Relaxed structures from a DFT study of the aqueous cleavage of the Ga-O bond of GaF2(H2O)-OGa(OH)2(H2O) (a cluster model of Ga2O3) by F⁻; 3 further explicit waters

They can include metastable forms and fragments. Learned potentials proposed many of the starting structures.

The reactants' complex (3 F, 2 Ga, 12 H and 8 O atoms, charge -1, singlet), relaxed in B3LYP-D4 in a continuum of water:
25
pbc="F F F"
O 1.399 -1.199 0.843
Ga 0.812 0.538 1.319
O 0.774 0.748 3.135
O 1.922 1.689 0.406
O -0.959 0.652 0.606
Ga -2.17 -0.794 0.53
O -2.063 -1.905 1.956
F -1.837 -1.588 -1.095
F -3.833 -0.085 0.363
F 0.413 -2.943 2.086
O 0.82 -1.446 -1.753
O -1.105 2.088 -1.594
O 1.409 1.238 -2.181
H 0.937 -2.049 1.437
H 0.026 0.273 3.527
H 1.776 2.616 0.648
H 1.717 1.469 -1.26
H 1.021 -0.522 -2.028
H -1.169 -2.321 2.024
H -0.154 -1.478 -1.645
H 1.24 -1.37 -0.131
H -1.026 1.228 -0.219
H -1.775 1.712 -2.185
H 2.059 1.61 -2.795
H -0.234 1.839 -1.992

The products' complex (3 F, 2 Ga, 12 H and 8 O atoms, charge -1, singlet), relaxed in B3LYP-D4 in a continuum of water:
25
pbc="F F F"
O 0.701 3.241 0.222
Ga 0.158 1.554 0.71
O 1.666 0.497 0.77
O -0.876 1.392 2.238
O -0.985 0.89 -0.729
Ga -0.429 -2.591 -0.329
O -1.846 -1.466 -0.079
F 1.001 -2.195 0.739
F -0.777 -4.348 -0.055
F 0.154 -2.425 -2.051
O -2.221 -0.906 2.562
O 2.883 0.743 -1.616
O 0.468 0.212 -2.801
H -0.004 3.895 0.33
H 1.444 -0.454 0.816
H -1.482 2.14 2.351
H -0.451 0.704 -1.571
H -2.042 -1.358 0.888
H -1.392 -0.013 -0.482
H -1.709 -0.052 2.497
H -1.689 -1.477 3.136
H 2.491 0.678 -0.7
H 3.167 1.666 -1.703
H 1.377 0.431 -2.473
H 0.391 -0.756 -2.669

An intermediate (3 F, 2 Ga, 12 H and 8 O atoms, charge -1, singlet), relaxed in B3LYP-D4 in a continuum of water:
25
pbc="F F F"
O 0.874 1.079 2.433
Ga -0.402 0.667 1.14
O -0.791 2.021 -0.054
O -1.945 -0.071 1.839
O 0.559 -0.634 0.114
Ga 2.337 -0.37 -0.532
O 2.847 -0.32 1.494
F 3.488 -1.78 -0.71
F 2.984 1.344 -0.668
F 1.797 -0.408 -2.343
O -1.222 -1.476 -1.679
O -0.483 1.063 -2.635
O -3.429 -1.279 -0.049
H 1.032 2.033 2.504
H -1.644 2.443 0.13
H -1.766 -0.62 2.617
H -0.054 -1.028 -0.577
H 2.186 0.283 1.972
H 3.731 0.047 1.658
H -2.061 -1.439 -1.158
H -1.175 -0.618 -2.157
H 0.394 0.623 -2.591
H -0.607 1.453 -1.736
H -3.731 -2.139 0.28
H -2.921 -0.873 0.706

A reactant or product on its own (2 F, 2 Ga, 6 H and 5 O atoms, singlet), relaxed in B3LYP-D4 in a continuum of water:
15
pbc="F F F"
O -1.536 -0.077 2.347
Ga -1.036 0.659 0.76
O -2.052 2.015 0.098
O 0.822 1.184 0.981
O -0.72 -0.676 -0.586
Ga 0.886 -1.374 -1.318
O 2.174 -0.448 -0.379
F 0.896 -1.105 -3.102
F 0.901 -3.151 -1.006
H -2.483 0.042 2.518
H -1.787 2.253 -0.804
H 1.123 1.25 1.904
H 1.484 0.568 0.464
H 2.864 -0.064 -0.943
H -1.536 -1.076 -0.933

A reactant or product on its own (3 F, 1 Ga, 2 H and 1 O atoms, singlet), relaxed in B3LYP-D4 in a continuum of water:
7
pbc="F F F"
O -0.436 0.984 0.515
Ga 0.427 -0.564 -0.295
F -0.852 -1.666 -0.892
F 1.418 0.128 -1.615
F 1.379 -1.262 1.05
H -0.957 1.563 -0.073
H -0.979 0.818 1.309
